Relaxed structures: F-43m AlAs(110) on I4mm BaSrTi2O6(100) [perovskite (110)]

2 cells of AlAs(110) on 1 of BaSrTi2O6(100), with [001] along [010]; the film is strained by −1.1% and −1.6% in the plane and +0.9% along its normal. The learned potential PET-MAD placed the film on the substrate, for up to three pairs of terminations. DFT then relaxed up to 6 Å on each side of the interface, with the rest of the substrate held and the rest of the film rigid, and the same atoms of each slab alone.

The strained slab of F-43m AlAs(110) alone (18 Al and 18 As atoms), relaxed in r2SCAN+rVV10:
36
Lattice="5.5771 0 0 0 7.928 0 0 0 30.24" pbc="T T F"
As 1.578 3.814 6.795
As 1.578 7.778 6.795
Al 2.748 1.832 7.487
Al 2.748 5.796 7.487
Al 0.404 3.814 8.957
Al 0.404 7.778 8.957
As 4.558 1.832 9.078
As 4.558 5.796 9.078
Al 3.16 1.832 11.099
As 1.735 3.814 11.05
Al 3.16 5.796 11.099
As 1.735 7.778 11.05
As 4.552 1.832 13.098
Al 0.385 3.813 13.098
As 4.552 5.796 13.098
Al 0.385 7.777 13.098
Al 3.173 1.831 15.12
As 1.763 3.814 15.12
Al 3.173 5.795 15.12
As 1.763 7.778 15.12
As 4.552 1.832 17.142
Al 0.385 3.813 17.142
As 4.552 5.796 17.142
Al 0.385 7.777 17.142
Al 3.154 1.833 19.136
Al 3.154 5.797 19.136
As 1.733 3.815 19.184
As 1.733 7.779 19.184
As 4.555 1.829 21.151
As 4.555 5.793 21.151
Al 0.398 3.811 21.279
Al 0.398 7.775 21.279
Al 2.733 1.833 22.735
Al 2.733 5.797 22.735
As 1.575 3.812 23.431
As 1.575 7.776 23.431
